Relaxed structures from a DFT study of the reaction C6H13S* + H2 → HexSH + H* at a full inhibitor layer of hexanethiol (bound by HexSH + OH* → C6H13S* + H2O; 4.5 per nm²) on amorphous Al2O3 with 7.2 OH per nm²

They can include metastable forms and reference structures, such as a clean host or a free molecule. Learned potentials proposed many of the starting structures, and made any amorphous part.

A slab (Al36C30H74O56S5), relaxed in r2SCAN+rVV10 with the first 52 atoms held:
201
Lattice="10.3634 0 0 -0.0736 10.699 0 0 0 35" pbc="T T F"
H 0.559 4.656 6
H 9.607 0.713 6.199
H 5.632 10.403 6.731
O 0.467 5.129 6.829
O 9.748 10.666 6.761
H 9.216 6.821 7.071
O 5.081 10.394 7.52
H 5.85 3.325 7.611
H 1.074 0.032 7.696
O 8.667 6.339 7.703
O 9.895 2.857 7.856
O 7.309 9.059 7.923
O 7.394 1.112 8.008
O 5.21 2.731 8.013
O 2.407 3.369 8.13
Al 9.449 4.684 8.081
Al 1.776 5.05 8.104
O 2.843 6.349 8.106
Al 8.641 10.293 8.097
O 1.708 0.529 8.281
Al 1.059 2.227 8.485
Al 5.694 1.061 8.626
O 7.882 4.029 8.639
O 9.609 8.793 8.656
Al 8.473 2.212 8.85
Al 5.698 9.097 8.78
Al 8.071 7.672 8.858
O 3.776 9.044 9.201
Al 3.864 3.176 9.336
O 0.419 4.942 9.326
O 9.387 0.712 9.424
Al 3.141 7.388 9.432
O 4.031 1.361 9.509
O 6.329 7.542 9.528
Al 2.936 10.63 9.5
O 5.972 10.427 9.972
Al 6.879 4.149 10.114
O 0.801 2.328 10.245
O 5.134 4.168 10.174
Al 10.305 8.272 10.16
O 1.593 7.613 10.329
O 9.011 7.104 10.36
O 7.605 2.534 10.503
O 2.728 4.054 10.619
Al 0.226 0.58 10.739
O 4.096 6.629 10.674
Al 0.954 4.024 10.781
O 1.936 10.629 10.955
O 7.274 5.504 11.122
Al 5.875 6.843 11.183
O 9.971 9.604 11.252
Al 4.009 4.947 11.604
Al 5.875 10.14 11.645
Al 8.897 5.908 11.69
O 10.037 4.493 11.928
Al 8.059 1.87 12.084
Al 1.973 7.246 12.064
O 6.396 8.494 12.154
O 9.752 1.289 12.257
O 6.823 0.693 12.519
O 2.454 5.637 12.56
O 5.24 5.967 12.634
O 4.421 10.551 12.62
O 4.538 3.579 12.746
O 0.303 7.424 12.693
Al 2.571 10.403 12.684
Al 10.065 9.079 12.897
O 2.798 8.525 12.997
O 7.74 3.193 13.206
O 2.339 1.39 13.387
O 8.583 5.9 13.434
O 0.897 10.154 13.534
Al 6.067 3.481 13.749
Al 0.419 1.142 13.767
Al 3.53 2.604 13.833
Al 9.46 4.306 13.805
Al 7.013 8.54 13.884
O 8.779 8.536 13.95
Al 5.582 0.441 13.985
Al 2.17 5.328 14.292
Al 5.166 6.209 14.35
O 0.245 2.867 14.361
O 5.164 2.05 14.506
Al 9.698 6.915 14.452
H 1.189 3.23 14.619
O 0.45 5.481 14.561
O 6.81 10.154 14.686
O 2.585 3.721 14.759
Al 2.934 8.222 14.761
O 3.435 6.506 14.879
O 6.034 7.564 14.862
O 6.077 4.791 14.951
O 9.528 0.799 15.084
O 8.701 3.989 15.476
S 4.076 9.951 15.667
S 0.902 8.299 15.808
Al 8.061 10.669 15.81
O 8.607 6.593 15.949
Al 9.36 2.428 15.966
Al 7.508 5.157 16.017
H 3.153 1.35 16.274
H 2.006 0.023 16.499
O 7.753 1.603 16.488
H 8.42 7.38 16.515
C 3.038 0.334 16.66
H 1.302 4.318 16.903
H 0.783 6.294 17.119
H 7.188 1.906 17.206
C 1.133 7.3 17.333
H 3.131 6.485 17.468
H 3.08 8.22 17.51
S 8.057 9.223 17.502
H 5.548 0.24 17.794
S 0.275 2.329 17.791
C 1.131 3.941 17.911
C 2.561 7.327 17.87
S 6.658 4.848 18.032
H 0.438 7.743 18.048
H -0.024 9.881 18.005
C 3.425 0.287 18.131
H 3.102 3.116 18.121
H 4.91 1.848 18.156
C 4.833 0.784 18.424
H 0.469 4.635 18.437
H 8.8 5.897 18.517
H 3.243 9.965 18.509
C 9.385 9.958 18.533
H 9.244 0.323 18.646
H 2.958 4.782 18.607
H 2.689 0.896 18.667
C 2.45 3.814 18.654
C 7.913 5.654 19.109
H 4.655 8.125 19.303
H 7.484 6.6 19.446
C 2.651 7.347 19.391
H 7.34 0.799 19.519
H 4.58 6.407 19.575
H 2.121 6.487 19.823
H 2.134 8.24 19.767
H 9.762 8.265 19.823
C 5.239 0.592 19.88
H 8.749 3.854 19.935
C 4.102 7.354 19.856
C 9.472 9.319 19.906
H 6.551 2.292 19.984
C 2.321 3.411 20.119
H 5.198 10.218 20.105
C 6.59 1.218 20.201
H 2.083 2.343 20.205
H 1.055 10.183 20.244
C 8.3 4.788 20.295
H 4.461 3.339 20.395
H 8.482 9.326 20.377
H 4.471 1.02 20.539
H 1.468 3.941 20.566
H 10.181 5.77 20.666
C 0.104 10.072 20.783
H 10.168 0.391 20.937
C 3.58 3.74 20.912
H 7.397 4.507 20.851
H 3.715 4.828 20.915
C 9.267 5.516 21.222
H 6.351 8.163 21.242
C 4.263 7.598 21.35
H 8.828 6.474 21.53
C 7.027 0.994 21.642
H 6.087 6.461 21.62
H 3.879 8.595 21.597
C 5.712 7.473 21.801
H 7.974 1.495 21.858
H 3.638 6.889 21.909
H 0.729 8.37 21.926
H 7.081 10.628 21.855
C 0.36 9.385 22.117
H 10.025 3.732 22.162
H 6.28 1.377 22.341
H 3.582 2.147 22.361
C 3.556 3.244 22.351
C 9.637 4.715 22.461
H 2.302 10.244 22.46
H 0.818 1.485 22.634
H 5.669 3.587 22.709
H 9.773 9.27 22.655
H 2.602 3.523 22.812
H 1.227 5.554 22.765
H 5.831 7.691 22.864
H 8.73 4.516 23.046
C 1.357 10.126 23.005
C 4.705 3.805 23.177
H 4.624 4.892 23.262
C 0.301 5.418 23.339
C 0.939 0.793 23.47
H 10.306 6.426 23.576
H 1.585 9.507 23.878
H 10.337 0.71 23.976
H 1.645 1.249 24.166
H 4.722 3.392 24.188
H 0.931 3.644 24.415
C 0.595 4.661 24.627
H 10.06 4.585 25.246
H 1.369 5.154 25.219

A slab (Al36C30H76O56S5), relaxed in r2SCAN+rVV10 with the first 52 atoms held:
203
Lattice="10.3634 0 0 -0.0736 10.699 0 0 0 35" pbc="T T F"
H 0.559 4.656 6
H 9.607 0.713 6.199
H 5.632 10.403 6.731
O 0.467 5.129 6.829
O 9.748 10.666 6.761
H 9.216 6.821 7.071
O 5.081 10.394 7.52
H 5.85 3.325 7.611
H 1.074 0.032 7.696
O 8.667 6.339 7.703
O 9.895 2.857 7.856
O 7.309 9.059 7.923
O 7.394 1.112 8.008
O 5.21 2.731 8.013
O 2.407 3.369 8.13
Al 9.449 4.684 8.081
Al 1.776 5.05 8.104
O 2.843 6.349 8.106
Al 8.641 10.293 8.097
O 1.708 0.529 8.281
Al 1.059 2.227 8.485
Al 5.694 1.061 8.626
O 7.882 4.029 8.639
O 9.609 8.793 8.656
Al 8.473 2.212 8.85
Al 5.698 9.097 8.78
Al 8.071 7.672 8.858
O 3.776 9.044 9.201
Al 3.864 3.176 9.336
O 0.419 4.942 9.326
O 9.387 0.712 9.424
Al 3.141 7.388 9.432
O 4.031 1.361 9.509
O 6.329 7.542 9.528
Al 2.936 10.63 9.5
O 5.972 10.427 9.972
Al 6.879 4.149 10.114
O 0.801 2.328 10.245
O 5.134 4.168 10.174
Al 10.305 8.272 10.16
O 1.593 7.613 10.329
O 9.011 7.104 10.36
O 7.605 2.534 10.503
O 2.728 4.054 10.619
Al 0.226 0.58 10.739
O 4.096 6.629 10.674
Al 0.954 4.024 10.781
O 1.936 10.629 10.955
O 7.274 5.504 11.122
Al 5.875 6.843 11.183
O 9.971 9.604 11.252
Al 4.009 4.947 11.604
Al 5.872 10.142 11.644
Al 8.897 5.91 11.689
O 10.037 4.495 11.927
Al 8.058 1.87 12.085
Al 1.971 7.245 12.065
O 6.399 8.498 12.146
O 9.751 1.289 12.256
O 6.825 0.69 12.523
O 2.454 5.637 12.563
O 5.24 5.962 12.633
O 4.422 10.548 12.627
O 4.537 3.577 12.747
O 0.299 7.421 12.688
Al 2.572 10.399 12.686
Al 10.065 9.076 12.897
O 2.794 8.521 13.004
O 7.736 3.194 13.205
O 2.34 1.388 13.388
O 8.581 5.897 13.433
O 0.896 10.153 13.533
Al 6.065 3.485 13.749
Al 0.422 1.143 13.763
Al 3.53 2.603 13.834
Al 9.462 4.306 13.8
O 8.776 8.535 13.947
Al 7.012 8.553 13.876
Al 5.586 0.442 13.989
Al 2.167 5.329 14.294
Al 5.162 6.213 14.347
O 0.251 2.87 14.353
O 5.165 2.051 14.51
Al 9.685 6.914 14.456
H 1.195 3.232 14.612
O 0.447 5.484 14.564
O 6.817 10.162 14.699
O 2.585 3.722 14.759
O 6.014 7.585 14.835
Al 2.926 8.217 14.77
O 3.432 6.503 14.889
O 6.075 4.796 14.957
O 9.537 0.804 15.083
O 8.708 3.984 15.469
S 4.068 9.947 15.674
S 0.882 8.297 15.809
Al 8.074 10.677 15.819
Al 9.378 2.432 15.967
Al 7.507 5.128 16.029
O 8.577 6.585 15.953
H 3.163 1.348 16.299
H 2.003 0.03 16.51
O 7.777 1.607 16.508
H 8.406 7.366 16.529
C 3.038 0.329 16.677
H 1.388 4.307 16.919
H 0.724 6.271 17.08
H 7.227 1.927 17.231
C 1.049 7.277 17.328
H 5.476 7.846 17.271
H 3.049 6.494 17.535
S 8.105 9.236 17.513
H 2.963 8.225 17.621
H 5.508 7.226 17.683
H 5.546 0.186 17.834
S 0.303 2.338 17.787
C 1.183 3.935 17.923
C 2.447 7.314 17.935
S 6.71 4.693 18.049
H 0.31 7.702 18.01
C 3.419 0.267 18.148
H 0.02 9.882 18.055
H 4.929 1.804 18.179
H 3.136 3.08 18.184
H 0.523 4.642 18.433
C 4.832 0.743 18.453
H 3.22 9.945 18.521
H 8.826 5.783 18.551
C 9.417 9.973 18.56
H 9.282 0.341 18.657
H 2.688 0.882 18.685
C 2.48 3.786 18.701
H 3.004 4.746 18.672
C 7.924 5.558 19.127
H 7.478 6.514 19.415
C 2.458 7.289 19.46
H 4.418 8.159 19.533
H 7.326 0.741 19.576
H 4.416 6.426 19.699
H 1.937 6.398 19.836
H 1.892 8.152 19.833
C 5.218 0.558 19.916
H 9.744 8.285 19.87
C 9.459 9.342 19.939
H 6.545 2.244 20.02
H 8.747 3.797 20.036
C 3.879 7.332 20.008
C 6.572 1.172 20.246
H 2.047 2.312 20.232
C 2.301 3.377 20.159
H 5.162 10.185 20.151
H 1.043 10.182 20.342
C 8.283 4.738 20.354
H 8.456 9.358 20.38
H 4.431 3.273 20.506
H 4.448 0.999 20.562
H 1.442 3.916 20.584
H 10.14 5.759 20.732
C 0.069 10.092 20.843
H 7.366 4.47 20.895
H 10.144 0.419 20.969
C 3.538 3.684 20.995
H 3.688 4.769 21.009
C 9.223 5.501 21.28
C 3.969 7.496 21.518
H 6.032 8.16 21.502
H 8.764 6.456 21.565
C 6.99 0.957 21.694
H 5.837 6.43 21.779
H 3.533 8.461 21.803
H 7.94 1.449 21.917
H 7.03 10.592 21.919
H 3.361 6.731 22.016
C 5.411 7.412 22.004
H 0.631 8.398 22.031
C 0.261 9.418 22.195
H 9.991 3.742 22.259
H 6.239 1.355 22.381
H 3.475 2.082 22.431
C 3.454 3.178 22.428
C 9.592 4.726 22.538
H 2.187 10.278 22.615
H 0.691 1.516 22.715
H 9.65 9.314 22.69
H 2.483 3.459 22.85
H 1.171 5.59 22.835
H 5.55 3.518 22.877
H 8.683 4.528 23.121
H 5.493 7.576 23.081
C 1.221 10.161 23.12
C 4.568 3.729 23.308
H 4.481 4.814 23.405
C 0.245 5.454 23.408
C 0.785 0.83 23.56
H 10.239 6.463 23.626
H 10.166 0.748 24.034
H 1.412 9.545 24.005
H 1.466 1.292 24.277
H 4.544 3.301 24.312
H 0.895 3.707 24.517
C 0.543 4.724 24.71
H 10.008 4.646 25.327
H 1.308 5.237 25.296

A slab (Al36C30H76O56S5), relaxed in r2SCAN+rVV10 with the first 52 atoms held:
203
Lattice="10.3634 0 0 -0.0736 10.699 0 0 0 35" pbc="T T F"
H 0.559 4.656 6
H 9.607 0.713 6.199
H 5.632 10.403 6.731
O 0.467 5.129 6.829
O 9.748 10.666 6.761
H 9.216 6.821 7.071
O 5.081 10.394 7.52
H 5.85 3.325 7.611
H 1.074 0.032 7.696
O 8.667 6.339 7.703
O 9.895 2.857 7.856
O 7.309 9.059 7.923
O 7.394 1.112 8.008
O 5.21 2.731 8.013
O 2.407 3.369 8.13
Al 9.449 4.684 8.081
Al 1.776 5.05 8.104
O 2.843 6.349 8.106
Al 8.641 10.293 8.097
O 1.708 0.529 8.281
Al 1.059 2.227 8.485
Al 5.694 1.061 8.626
O 7.882 4.029 8.639
O 9.609 8.793 8.656
Al 8.473 2.212 8.85
Al 5.698 9.097 8.78
Al 8.071 7.672 8.858
O 3.776 9.044 9.201
Al 3.864 3.176 9.336
O 0.419 4.942 9.326
O 9.387 0.712 9.424
Al 3.141 7.388 9.432
O 4.031 1.361 9.509
O 6.329 7.542 9.528
Al 2.936 10.63 9.5
O 5.972 10.427 9.972
Al 6.879 4.149 10.114
O 0.801 2.328 10.245
O 5.134 4.168 10.174
Al 10.305 8.272 10.16
O 1.593 7.613 10.329
O 9.011 7.104 10.36
O 7.605 2.534 10.503
O 2.728 4.054 10.619
Al 0.226 0.58 10.739
O 4.096 6.629 10.674
Al 0.954 4.024 10.781
O 1.936 10.629 10.955
O 7.274 5.504 11.122
Al 5.875 6.843 11.183
O 9.971 9.604 11.252
Al 4.009 4.947 11.604
Al 5.875 10.141 11.645
Al 8.897 5.908 11.688
O 10.036 4.494 11.927
Al 8.06 1.869 12.084
Al 1.975 7.246 12.064
O 6.397 8.495 12.155
O 9.752 1.288 12.256
O 6.824 0.693 12.521
O 2.454 5.637 12.559
O 5.24 5.967 12.633
O 4.421 10.552 12.621
O 4.538 3.579 12.747
O 0.305 7.425 12.694
Al 2.572 10.404 12.683
Al 10.066 9.081 12.897
O 2.799 8.527 12.996
O 7.743 3.192 13.21
O 2.338 1.391 13.388
O 8.584 5.902 13.433
O 0.898 10.155 13.536
Al 6.068 3.479 13.749
Al 0.418 1.143 13.767
Al 3.529 2.604 13.834
Al 9.456 4.308 13.805
Al 7.015 8.539 13.884
Al 5.583 0.439 13.986
O 8.782 8.537 13.95
Al 2.17 5.328 14.291
Al 5.167 6.208 14.349
O 0.24 2.869 14.358
Al 9.703 6.918 14.449
O 5.165 2.048 14.507
H 1.182 3.232 14.619
O 0.45 5.481 14.561
O 6.813 10.152 14.687
O 2.582 3.721 14.76
Al 2.94 8.222 14.76
O 6.079 4.79 14.948
O 3.437 6.505 14.876
O 6.038 7.561 14.862
O 9.52 0.801 15.08
O 8.697 3.995 15.482
S 4.087 9.948 15.671
S 0.911 8.297 15.811
Al 8.06 10.667 15.816
O 8.615 6.601 15.947
Al 9.351 2.429 15.958
Al 7.507 5.172 16.014
H 3.195 1.359 16.28
H 2.008 0.057 16.448
O 7.747 1.602 16.49
H 8.424 7.39 16.51
C 3.041 0.34 16.645
H 1.345 4.3 16.928
H 0.767 6.282 17.099
H 7.181 1.896 17.211
C 1.141 7.277 17.321
H 3.117 6.402 17.46
H 3.121 8.138 17.492
S 8.048 9.224 17.511
S 0.291 2.305 17.761
H 5.518 0.191 17.889
C 1.136 3.919 17.927
C 2.573 7.264 17.855
S 6.62 4.917 18.02
H 0.462 7.728 18.046
H -0.035 9.877 18.021
C 3.377 0.256 18.125
H 3.089 3.076 18.202
H 4.88 1.8 18.252
H 0.456 4.61 18.434
C 4.777 0.732 18.492
H 8.714 6.034 18.547
H 3.172 9.926 18.474
C 9.381 9.926 18.563
H 9.231 0.284 18.721
H 2.627 0.857 18.651
C 2.427 3.78 18.714
H 2.946 4.742 18.685
C 7.812 5.79 19.115
H 4.674 8.025 19.315
H 7.349 6.736 19.408
C 2.65 7.291 19.377
H 4.556 6.315 19.623
H 2.147 8.195 19.74
H 7.22 0.631 19.761
H 2.096 6.446 19.808
H 9.728 8.164 19.767
C 4.091 7.276 19.871
C 9.488 9.224 19.905
C 5.088 0.5 19.965
H 8.596 4.008 19.987
H 6.463 2.136 20.244
H 1.998 2.307 20.249
C 2.25 3.373 20.173
H 1.124 9.968 20.226
H 4.987 10.121 20.166
H 9.605 2.125 20.283
C 8.171 4.954 20.328
C 6.438 1.051 20.405
H 8.515 9.251 20.412
H 4.381 3.279 20.494
H 4.296 0.944 20.581
H 1.392 3.912 20.601
H 10.086 5.86 20.704
C 0.177 9.9 20.777
H 7.257 4.697 20.879
H 10.303 0.231 20.953
H 9.288 2.111 20.958
C 3.494 3.684 20.997
H 3.638 4.771 21.013
C 9.153 5.664 21.253
H 6.315 8.078 21.297
C 4.215 7.55 21.364
H 8.757 6.648 21.533
H 3.835 8.556 21.578
H 6.011 6.396 21.727
C 6.741 0.73 21.862
H 3.565 6.862 21.92
C 5.647 7.418 21.861
H 0.816 8.191 21.912
H 6.727 10.349 22.021
C 0.416 9.194 22.104
H 7.685 1.167 22.193
H 9.787 3.857 22.239
H 3.441 2.078 22.43
C 3.44 3.175 22.429
H 5.952 1.11 22.517
C 9.471 4.87 22.514
H 2.31 10.134 22.508
H 9.818 9.047 22.614
H 0.721 1.292 22.707
H 5.558 3.458 22.807
H 1.113 5.588 22.784
H 2.49 3.474 22.884
H 5.74 7.673 22.918
C 1.362 9.955 23.03
H 8.555 4.751 23.106
C 4.597 3.701 23.269
H 4.545 4.79 23.358
C 0.191 5.507 23.375
C 0.87 0.584 23.524
H 10.266 6.534 23.625
H 1.604 9.323 23.891
H 10.268 0.436 24.018
H 1.543 1.057 24.242
H 4.597 3.282 24.277
H 0.729 3.685 24.422
C 0.463 4.721 24.65
H 1.28 5.156 25.229
H 9.94 4.696 25.288

A slab (Al36C30H74O56S5), relaxed in r2SCAN+rVV10 with the first 52 atoms held:
201
Lattice="10.3634 0 0 -0.0736 10.699 0 0 0 35" pbc="T T F"
H 0.559 4.656 6
H 9.607 0.713 6.199
H 5.632 10.403 6.731
O 0.467 5.129 6.829
O 9.748 10.666 6.761
H 9.216 6.821 7.071
O 5.081 10.394 7.52
H 5.85 3.325 7.611
H 1.074 0.032 7.696
O 8.667 6.339 7.703
O 9.895 2.857 7.856
O 7.309 9.059 7.923
O 7.394 1.112 8.008
O 5.21 2.731 8.013
O 2.407 3.369 8.13
Al 9.449 4.684 8.081
Al 1.776 5.05 8.104
O 2.843 6.349 8.106
Al 8.641 10.293 8.097
O 1.708 0.529 8.281
Al 1.059 2.227 8.485
Al 5.694 1.061 8.626
O 7.882 4.029 8.639
O 9.609 8.793 8.656
Al 8.473 2.212 8.85
Al 5.698 9.097 8.78
Al 8.071 7.672 8.858
O 3.776 9.044 9.201
Al 3.864 3.176 9.336
O 0.419 4.942 9.326
O 9.387 0.712 9.424
Al 3.141 7.388 9.432
O 4.031 1.361 9.509
O 6.329 7.542 9.528
Al 2.936 10.63 9.5
O 5.972 10.427 9.972
Al 6.879 4.149 10.114
O 0.801 2.328 10.245
O 5.134 4.168 10.174
Al 10.305 8.272 10.16
O 1.593 7.613 10.329
O 9.011 7.104 10.36
O 7.605 2.534 10.503
O 2.728 4.054 10.619
Al 0.226 0.58 10.739
O 4.096 6.629 10.674
Al 0.954 4.024 10.781
O 1.936 10.629 10.955
O 7.274 5.504 11.122
Al 5.875 6.843 11.183
O 9.971 9.604 11.252
Al 4.009 4.947 11.604
Al 5.875 10.14 11.644
Al 8.897 5.908 11.69
O 10.037 4.494 11.928
Al 8.059 1.87 12.084
Al 1.973 7.246 12.064
O 6.396 8.494 12.154
O 9.751 1.288 12.257
O 6.824 0.693 12.52
O 2.454 5.636 12.56
O 5.24 5.967 12.634
O 4.42 10.549 12.621
O 4.538 3.579 12.746
O 0.302 7.424 12.693
Al 2.571 10.402 12.684
Al 10.065 9.079 12.897
O 2.798 8.525 12.997
O 7.741 3.193 13.208
O 2.338 1.39 13.387
O 8.583 5.9 13.434
O 0.897 10.154 13.533
Al 6.067 3.48 13.75
Al 0.419 1.142 13.767
Al 3.529 2.604 13.833
Al 9.458 4.306 13.805
Al 7.012 8.54 13.884
O 8.778 8.536 13.949
Al 5.581 0.441 13.985
Al 2.169 5.328 14.291
Al 5.165 6.209 14.35
O 0.244 2.867 14.36
O 5.163 2.049 14.507
Al 9.698 6.916 14.452
H 1.188 3.23 14.619
O 0.45 5.482 14.561
O 6.81 10.154 14.685
O 2.584 3.721 14.759
Al 2.934 8.222 14.76
O 3.435 6.505 14.879
O 6.035 7.564 14.862
O 6.077 4.79 14.952
O 9.526 0.799 15.082
O 8.702 3.991 15.48
S 4.075 9.951 15.666
S 0.901 8.3 15.807
Al 8.06 10.669 15.81
O 8.608 6.595 15.949
Al 9.36 2.428 15.966
Al 7.508 5.16 16.017
H 3.141 1.347 16.27
H 2.006 0.012 16.507
O 7.754 1.604 16.489
H 8.418 7.383 16.513
C 3.036 0.331 16.661
H 1.312 4.318 16.91
H 0.791 6.292 17.113
H 7.19 1.903 17.21
C 1.133 7.299 17.33
H 3.132 6.489 17.481
H 3.079 8.225 17.506
S 8.047 9.224 17.503
H 5.554 0.246 17.788
S 0.284 2.324 17.785
C 1.129 3.94 17.916
C 2.56 7.334 17.872
S 6.651 4.864 18.032
H 0.433 7.737 18.044
H -0.032 9.873 18.009
C 3.432 0.292 18.129
H 4.911 1.858 18.123
H 3.105 3.13 18.147
C 4.839 0.799 18.411
H 0.458 4.631 18.434
H 8.788 5.916 18.526
H 3.259 9.971 18.512
C 9.377 9.956 18.536
H 9.241 0.322 18.645
H 2.941 4.792 18.64
H 2.697 0.899 18.667
C 2.44 3.82 18.675
C 7.901 5.669 19.115
H 4.656 8.126 19.307
C 2.642 7.369 19.393
H 7.351 0.839 19.505
H 7.467 6.614 19.454
H 4.56 6.413 19.609
H 2.103 6.518 19.831
H 2.13 8.269 19.758
H 9.754 8.267 19.831
C 5.25 0.636 19.869
H 6.553 2.342 19.918
H 8.737 3.869 19.941
C 4.09 7.37 19.869
C 9.458 9.32 19.91
C 2.295 3.409 20.136
H 5.216 10.266 20.113
C 6.598 1.277 20.171
H 2.081 2.336 20.215
C 8.285 4.802 20.301
H 1.032 10.203 20.254
H 8.466 9.323 20.376
H 4.482 1.072 20.521
H 4.432 3.391 20.453
H 1.422 3.917 20.57
H 10.165 5.784 20.679
C 0.081 10.081 20.79
H 10.135 0.396 20.947
H 7.381 4.518 20.854
C 3.53 3.765 20.955
H 3.635 4.856 20.968
C 9.248 5.531 21.231
H 6.332 8.187 21.268
C 4.239 7.637 21.361
H 8.808 6.489 21.536
C 7.036 1.105 21.618
H 3.861 8.641 21.587
H 6.053 6.491 21.663
H 7.981 1.617 21.817
C 5.683 7.507 21.828
H 7.168 0.049 21.87
H 3.602 6.943 21.924
H 0.728 8.386 21.935
C 0.339 9.394 22.125
H 10.011 3.752 22.18
H 6.287 1.511 22.304
H 3.554 2.163 22.395
C 3.488 3.257 22.389
C 9.611 4.731 22.474
H 2.261 10.287 22.491
H 0.748 1.502 22.654
H 9.748 9.26 22.652
H 2.512 3.499 22.825
H 5.576 3.677 22.813
H 1.19 5.589 22.803
H 5.792 7.737 22.89
H 8.699 4.524 23.049
C 1.313 10.15 23.025
C 4.59 3.856 23.252
H 4.466 4.939 23.339
C 0.258 5.444 23.365
C 0.865 0.807 23.488
H 10.25 6.448 23.596
H 1.542 9.532 23.899
H 10.254 0.706 23.975
H 1.549 1.27 24.201
H 4.593 3.438 24.26
H 0.907 3.682 24.451
C 0.543 4.691 24.657
H 9.999 4.594 25.257
H 1.293 5.2 25.265

A slab (Al36C24H62O56S4), relaxed in r2SCAN+rVV10 with the first 52 atoms held:
182
Lattice="10.3634 0 0 -0.0736 10.699 0 0 0 35" pbc="T T F"
H 0.559 4.656 6
H 9.607 0.713 6.199
H 5.632 10.403 6.731
O 0.467 5.129 6.829
O 9.748 10.666 6.761
H 9.216 6.821 7.071
O 5.081 10.394 7.52
H 5.85 3.325 7.611
H 1.074 0.032 7.696
O 8.667 6.339 7.703
O 9.895 2.857 7.856
O 7.309 9.059 7.923
O 7.394 1.112 8.008
O 5.21 2.731 8.013
O 2.407 3.369 8.13
Al 9.449 4.684 8.081
Al 1.776 5.05 8.104
O 2.843 6.349 8.106
Al 8.641 10.293 8.097
O 1.708 0.529 8.281
Al 1.059 2.227 8.485
Al 5.694 1.061 8.626
O 7.882 4.029 8.639
O 9.609 8.793 8.656
Al 8.473 2.212 8.85
Al 5.698 9.097 8.78
Al 8.071 7.672 8.858
O 3.776 9.044 9.201
Al 3.864 3.176 9.336
O 0.419 4.942 9.326
O 9.387 0.712 9.424
Al 3.141 7.388 9.432
O 4.031 1.361 9.509
O 6.329 7.542 9.528
Al 2.936 10.63 9.5
O 5.972 10.427 9.972
Al 6.879 4.149 10.114
O 0.801 2.328 10.245
O 5.134 4.168 10.174
Al 10.305 8.272 10.16
O 1.593 7.613 10.329
O 9.011 7.104 10.36
O 7.605 2.534 10.503
O 2.728 4.054 10.619
Al 0.226 0.58 10.739
O 4.096 6.629 10.674
Al 0.954 4.024 10.781
O 1.936 10.629 10.955
O 7.274 5.504 11.122
Al 5.875 6.843 11.183
O 9.971 9.604 11.252
Al 4.009 4.947 11.604
Al 5.879 10.137 11.646
Al 8.895 5.913 11.688
O 10.032 4.497 11.919
Al 8.055 1.869 12.083
Al 1.969 7.244 12.064
O 6.408 8.499 12.167
O 9.746 1.281 12.255
O 6.83 0.684 12.527
O 2.455 5.636 12.56
O 5.243 5.967 12.635
O 4.427 10.546 12.629
O 4.537 3.582 12.743
O 0.301 7.424 12.693
Al 2.577 10.397 12.682
Al 10.067 9.077 12.9
O 2.798 8.521 12.997
O 7.726 3.2 13.191
O 2.346 1.387 13.375
O 8.577 5.904 13.429
O 0.904 10.146 13.542
Al 6.063 3.498 13.744
Al 0.423 1.138 13.756
Al 3.533 2.604 13.828
Al 9.464 4.308 13.784
Al 7.02 8.569 13.908
Al 5.589 0.446 13.991
O 8.789 8.539 13.97
O 0.258 2.871 14.315
Al 2.167 5.324 14.291
Al 5.162 6.23 14.346
O 5.17 2.058 14.505
O 0.445 5.478 14.543
Al 9.685 6.906 14.463
H 1.201 3.236 14.587
O 6.825 10.187 14.727
O 2.582 3.717 14.753
Al 2.92 8.224 14.761
O 3.431 6.507 14.88
O 6.003 7.603 14.861
O 6.066 4.808 14.959
O 9.569 0.803 15.102
O 8.709 3.983 15.442
S 4.039 9.967 15.675
Al 8.157 0.024 15.85
H 2.495 1.07 15.907
O 8.567 6.586 15.948
S 0.921 8.2 15.883
Al 9.448 2.457 15.957
Al 7.511 5.118 16.011
H 8.361 7.371 16.509
C 2.98 0.385 16.604
O 7.857 1.653 16.561
H 1.36 6.014 16.866
H 2.129 10.458 17.046
H 4.59 1.689 17.171
H 7.234 2.082 17.16
H 0.132 2.558 17.151
C 1.304 7.032 17.259
H 3.41 7.502 17.291
S 8.023 9.248 17.515
C 3.775 1.141 17.66
H 0.433 7.074 17.919
C 2.571 7.436 17.992
H 3.111 1.904 18.085
S 6.848 4.638 18.071
H 9.234 5.108 18.069
H -0.007 9.526 18.082
H 4.715 10.056 18.317
H 2.446 8.443 18.405
C 9.42 9.72 18.61
H 3.198 5.49 18.664
H 9.439 0.094 18.814
C 4.329 0.246 18.763
C 8.496 4.909 18.852
H 6.212 1.243 19.007
H 8.943 2.824 19.093
C 2.976 6.471 19.1
H 4.999 7.186 19.12
H 0.659 4.217 19.278
H 3.424 10.583 19.385
H 8.423 5.811 19.464
C 5.367 0.934 19.636
H 9.14 7.865 19.647
C 8.977 3.74 19.693
H 2.141 6.32 19.796
C 4.199 6.991 19.846
C 9.345 8.912 19.898
H 4.957 1.859 20.063
H 1.079 8.523 20.141
H 0.668 1.928 20.208
C 0.046 3.98 20.156
H 3.959 7.959 20.306
H 6.177 9.799 20.298
H 2.703 3.362 20.448
H 8.308 3.587 20.547
H 4.947 5.074 20.451
H 8.494 9.252 20.495
C 5.889 0.033 20.746
C 0.262 8.967 20.723
H 0.081 4.866 20.805
H 6.768 6.763 20.816
H 7.855 0.933 20.922
C 0.675 2.798 20.878
C 4.732 6.044 20.912
H 0.549 10.009 20.906
C 2.104 3.084 21.323
H 2.786 1.031 21.381
H 4.987 10.453 21.408
C 7.001 0.683 21.559
C 5.994 6.587 21.569
H 0.067 2.522 21.749
H 3.961 5.866 21.671
H 9.866 7.321 21.876
H 6.657 1.612 22.022
C 2.749 1.905 22.035
H 2.107 3.962 21.979
H 1.925 7.059 21.995
C 0.118 8.213 22.046
H 2.695 9.429 21.996
H 5.8 7.542 22.066
H 3.772 2.127 22.347
H 6.396 5.897 22.313
H 7.358 0.025 22.354
C 1.445 7.783 22.664
H 9.922 8.834 22.756
H 2.181 1.624 22.925
C 2.406 8.935 22.925
H 3.321 8.586 23.409
H 1.248 7.249 23.599
H 1.95 9.691 23.57
